Relaxed structures: I41/amd HfSiO4(100) on I-42d AgInSe2(101)

2 cells of HfSiO4(100) on 2 of AgInSe2(101), with [001] along [010]; the film is strained by +2.8% and +1.2% in the plane and −0.9% along its normal. The learned potential PET-MAD placed the film on the substrate, for up to three pairs of terminations. DFT then relaxed up to 6 Å on each side of the interface, with the rest of the substrate held and the rest of the film rigid, and the same atoms of each slab alone.

The strained slab of I41/amd HfSiO4(100) alone (24 Hf, 96 O and 24 Si atoms), relaxed in r2SCAN+rVV10:
144
Lattice="6.1283 0 0 0 13.278 0 0 0 32" pbc="T T F"
O 5.735 1.15 6.732
O 0.577 4.47 6.732
O 5.734 7.789 6.731
O 0.577 11.109 6.731
Si 0.845 1.151 7.768
O 1.997 2.347 7.761
O 4.315 3.274 7.761
Si 5.466 4.47 7.768
O 4.315 5.666 7.761
O 1.997 6.594 7.761
Si 0.845 7.789 7.767
O 1.996 8.986 7.76
O 4.315 9.913 7.761
Si 5.467 11.109 7.768
O 4.315 12.305 7.761
O 1.997 13.232 7.761
Hf 4.026 1.15 7.924
Hf 2.285 4.47 7.923
Hf 4.026 7.79 7.923
Hf 2.285 11.109 7.923
O 5.949 1.151 9.104
O 0.362 4.47 9.104
O 5.949 7.79 9.104
O 0.362 11.109 9.104
O 3.521 1.151 9.926
O 2.791 4.47 9.926
O 3.521 7.79 9.926
O 2.791 11.109 9.926
Si 2.388 1.151 11.126
Hf 5.463 1.151 11.128
O 1.305 2.377 11.13
O 5.007 3.245 11.13
Hf 0.849 4.47 11.128
Si 3.924 4.471 11.126
O 5.007 5.696 11.13
O 1.305 6.564 11.13
Si 2.388 7.79 11.126
Hf 5.463 7.79 11.128
O 1.305 9.016 11.13
O 5.007 9.883 11.13
Hf 0.849 11.109 11.128
Si 3.924 11.11 11.126
O 5.007 12.335 11.13
O 1.305 13.203 11.13
O 3.494 1.151 12.329
O 2.818 4.471 12.329
O 3.494 7.79 12.329
O 2.818 11.11 12.329
O 5.882 1.152 13.176
O 0.43 4.47 13.176
O 5.882 7.791 13.176
O 0.43 11.109 13.176
Si 0.87 1.151 14.376
Hf 3.929 1.151 14.376
O 1.967 2.365 14.376
O 4.344 3.258 14.377
Hf 2.383 4.471 14.376
Si 5.442 4.47 14.376
O 4.345 5.684 14.376
O 1.966 6.576 14.376
Si 0.87 7.79 14.376
Hf 3.929 7.79 14.376
O 1.967 9.004 14.376
O 4.344 9.897 14.377
Hf 2.383 11.11 14.376
Si 5.442 11.109 14.376
O 4.345 12.323 14.376
O 1.966 13.215 14.376
O 5.882 1.151 15.576
O 0.43 4.47 15.576
O 5.882 7.79 15.576
O 0.43 11.109 15.576
O 3.494 1.15 16.423
O 2.818 4.471 16.424
O 3.494 7.789 16.423
O 2.818 11.11 16.424
Si 2.378 1.151 17.623
Hf 5.447 1.151 17.624
O 1.281 2.364 17.623
O 5.03 3.256 17.623
Hf 0.865 4.47 17.623
Si 3.934 4.471 17.623
O 5.031 5.685 17.624
O 1.28 6.577 17.624
Si 2.378 7.79 17.623
Hf 5.447 7.79 17.624
O 1.281 9.003 17.623
O 5.03 9.895 17.623
Hf 0.865 11.109 17.623
Si 3.934 11.11 17.623
O 5.031 12.324 17.624
O 1.28 13.216 17.624
O 3.494 1.151 18.824
O 2.818 4.471 18.823
O 3.494 7.79 18.824
O 2.818 11.11 18.823
O 5.882 1.152 19.671
O 0.43 4.47 19.671
O 5.882 7.791 19.671
O 0.43 11.109 19.671
Si 0.86 1.151 20.874
Hf 3.911 1.151 20.875
O 1.944 2.375 20.868
O 4.367 3.246 20.867
Hf 2.401 4.471 20.876
Si 5.452 4.469 20.874
O 4.367 5.693 20.866
O 1.944 6.566 20.867
Si 0.86 7.79 20.874
Hf 3.911 7.79 20.875
O 1.944 9.014 20.868
O 4.367 9.885 20.867
Hf 2.401 11.11 20.876
Si 5.452 11.108 20.874
O 4.367 12.332 20.866
O 1.944 13.205 20.867
O 5.855 1.15 22.073
O 0.455 4.471 22.074
O 5.855 7.789 22.073
O 0.455 11.11 22.074
O 3.429 1.15 22.9
O 2.884 4.471 22.899
O 3.429 7.789 22.9
O 2.884 11.11 22.899
Hf 5.338 1.15 24.074
Hf 0.972 4.469 24.074
Hf 5.338 7.789 24.074
Hf 0.972 11.108 24.074
Si 2.4 1.149 24.237
O 1.251 2.347 24.244
O 5.061 3.272 24.245
Si 3.911 4.47 24.238
O 5.059 5.67 24.247
O 1.252 6.589 24.246
Si 2.4 7.788 24.237
O 1.251 8.986 24.244
O 5.061 9.911 24.245
Si 3.911 11.109 24.238
O 5.059 12.309 24.247
O 1.252 13.228 24.246
O 3.631 1.152 25.277
O 2.678 4.469 25.275
O 3.631 7.791 25.277
O 2.678 11.108 25.275

The interface (20 Ag, 24 Hf, 20 In, 96 O, 40 Se and 24 Si atoms), relaxed in r2SCAN+rVV10:
224
Lattice="6.1283 0 0 0 13.278 0 0 0 60.48" pbc="T T F"
Se 4.744 5.175 7.28
Se 1.68 11.814 7.28
Se 1.494 2.68 8.192
Se 4.558 9.319 8.192
In 2.665 0.447 8.568
In 5.729 7.086 8.568
In 3.045 4.545 9.092
In 6.109 11.184 9.092
Se 4.777 0.036 9.942
Se 1.713 6.675 9.942
Ag 0.228 2.178 10.424
Ag 3.292 8.817 10.424
Se 4.532 3.963 11.176
Se 1.468 10.602 11.176
Ag 6.113 5.971 11.819
Ag 3.049 12.61 11.819
Se 1.532 1.38 12.576
Se 4.596 8.019 12.576
In 3.064 3.378 13.227
In 0 10.017 13.227
Se 1.565 5.392 13.906
Se 4.629 12.031 13.906
In 0 0.766 14.586
In 3.064 7.405 14.586
Se 4.596 2.764 15.237
Se 1.532 9.403 15.237
Ag 0 4.793 15.945
Ag 3.064 11.432 15.945
Se 1.5 0.167 16.625
Se 4.564 6.806 16.625
Ag 3.064 2.18 17.304
Ag 0 8.819 17.304
Se 1.532 4.209 18.013
Se 4.596 10.848 18.013
In 3.064 6.207 18.663
In 0 12.846 18.663
Se 4.629 1.581 19.343
Se 1.565 8.22 19.343
In 0 3.595 20.023
In 3.064 10.234 20.023
Se 4.596 5.593 20.673
Se 1.532 12.232 20.673
Ag 3.064 0.982 21.382
Ag 0 7.621 21.382
Se 1.5 2.995 22.061
Se 4.564 9.634 22.061
Ag 3.064 5.009 22.741
Ag 0 11.648 22.741
Se 4.596 0.398 23.449
Se 1.532 7.037 23.449
In 0 2.396 24.1
In 3.064 9.035 24.1
Se 4.629 4.41 24.78
Se 1.565 11.049 24.78
In 0 6.423 25.459
In 3.064 13.062 25.459
Se 1.532 1.782 26.11
Se 4.596 8.421 26.11
Ag 3.064 3.811 26.818
Ag 0 10.45 26.818
Se 1.5 5.824 27.498
Se 4.564 12.463 27.498
Ag 0 1.198 28.177
Ag 3.064 7.837 28.177
Se 4.524 3.239 28.927
Se 1.619 9.879 28.866
In 5.977 5.343 29.455
In 3.054 11.926 29.564
Se 1.367 0.532 30.282
Se 4.771 7.462 30.26
In 2.735 2.67 30.735
In 0.429 9.296 31.096
Se 5.095 11.607 31.17
Se 1.229 4.656 31.545
Ag 2.834 6.639 31.826
Ag 5.511 0.583 32.531
Ag 5.347 3.591 32.808
Se 2.27 8.898 32.971
Se 3.314 1.973 33.111
Ag 4.674 9.987 33.055
O 5.167 5.345 34.603
O 5.9 8.784 34.61
O 5.185 12.073 34.625
O 0.003 2.063 34.662
O 1.459 4.218 35.643
O 1.381 6.617 35.625
Si 0.276 5.398 35.663
Hf 1.673 8.732 35.722
O 1.4 10.855 35.682
Si 0.285 12.065 35.695
O 1.465 13.244 35.657
Hf 1.836 2.095 35.788
Si 4.943 2.085 35.788
Hf 3.427 5.397 35.849
O 3.718 7.5 35.768
Si 4.815 8.717 35.795
O 3.727 9.954 35.807
O 3.823 0.872 35.871
O 3.826 3.304 35.88
Hf 3.423 12.064 35.87
O 6.035 2.094 37.029
O 5.397 5.422 36.992
O 5.951 8.7 37.003
O 5.398 12.062 37.013
O 2.27 2.093 37.832
O 2.959 5.422 37.832
O 2.234 8.73 37.811
O 2.96 12.052 37.843
O 4.48 0.868 39.039
Hf 0.342 2.095 39.043
Si 3.401 2.096 39.029
O 4.48 3.325 39.036
O 0.768 4.193 39.04
Si 1.845 5.418 39.045
Hf 4.928 5.417 39.033
O 0.759 6.638 39.048
O 4.462 7.506 39.022
Hf 0.322 8.731 39.031
Si 3.372 8.733 39.004
O 4.464 9.958 39.016
O 0.759 10.826 39.046
Hf 4.924 12.052 39.042
O 0.767 13.275 39.049
Si 1.84 12.049 39.051
O 2.287 2.095 40.234
O 2.963 5.414 40.234
O 2.287 8.734 40.234
O 2.963 12.053 40.234
O 6.028 2.094 41.081
O 5.351 5.415 41.082
O 6.028 8.733 41.081
O 5.351 12.054 41.082
O 3.813 0.882 42.282
Hf 1.852 2.095 42.282
Si 4.911 2.094 42.281
O 3.815 3.308 42.282
O 1.436 4.2 42.281
Si 0.34 5.414 42.282
Hf 3.399 5.414 42.282
O 1.436 6.628 42.282
O 3.813 7.521 42.282
Hf 1.852 8.734 42.282
Si 4.911 8.733 42.281
O 3.815 9.947 42.282
O 1.436 10.839 42.281
Si 0.34 12.053 42.282
Hf 3.399 12.053 42.282
O 1.436 13.267 42.282
O 6.027 2.094 43.482
O 5.351 5.415 43.481
O 6.027 8.733 43.482
O 5.351 12.054 43.481
O 2.287 2.095 44.329
O 2.963 5.413 44.329
O 2.287 8.735 44.329
O 2.963 12.052 44.329
O 4.5 0.88 45.529
Hf 0.335 2.095 45.529
Si 3.404 2.095 45.529
O 4.5 3.309 45.529
O 0.749 4.201 45.53
Si 1.847 5.414 45.529
Hf 4.916 5.414 45.529
O 0.751 6.627 45.529
O 4.5 7.519 45.529
Hf 0.335 8.734 45.529
Si 3.404 8.734 45.529
O 4.5 9.948 45.529
O 0.749 10.84 45.53
Si 1.847 12.053 45.529
Hf 4.916 12.053 45.529
O 0.751 13.266 45.529
O 2.287 2.095 46.729
O 2.963 5.414 46.729
O 2.287 8.734 46.729
O 2.963 12.053 46.729
O 6.028 2.094 47.576
O 5.351 5.415 47.577
O 6.028 8.733 47.576
O 5.351 12.054 47.577
O 1.413 -0.001 48.774
O 3.836 0.87 48.773
Hf 1.87 2.095 48.781
Si 4.921 2.093 48.78
O 3.837 3.317 48.772
O 1.414 4.19 48.773
Si 0.329 5.414 48.78
Hf 3.38 5.414 48.781
O 1.413 6.638 48.774
O 3.836 7.509 48.773
Hf 1.87 8.734 48.781
Si 4.921 8.732 48.78
O 3.837 9.956 48.772
O 1.414 10.829 48.773
Si 0.329 12.053 48.78
Hf 3.38 12.053 48.781
O 6.053 2.095 49.98
O 5.325 5.413 49.978
O 6.053 8.734 49.98
O 5.325 12.052 49.978
O 2.353 2.095 50.805
O 2.899 5.413 50.806
O 2.353 8.734 50.805
O 2.899 12.052 50.806
Hf 0.441 2.094 51.98
Hf 4.807 5.413 51.98
Hf 0.441 8.732 51.98
Hf 4.807 12.052 51.98
Si 3.38 2.094 52.143
Si 1.869 5.412 52.143
O 0.721 6.61 52.15
Si 3.38 8.733 52.143
Si 1.869 12.051 52.143
O 0.721 13.249 52.15
O 4.53 0.896 52.151
O 4.528 3.294 52.152
O 0.721 4.213 52.151
O 4.53 7.535 52.151
O 4.528 9.933 52.152
O 0.721 10.852 52.151
O 2.147 2.093 53.181
O 3.101 5.415 53.182
O 2.147 8.732 53.181
O 3.101 12.054 53.182
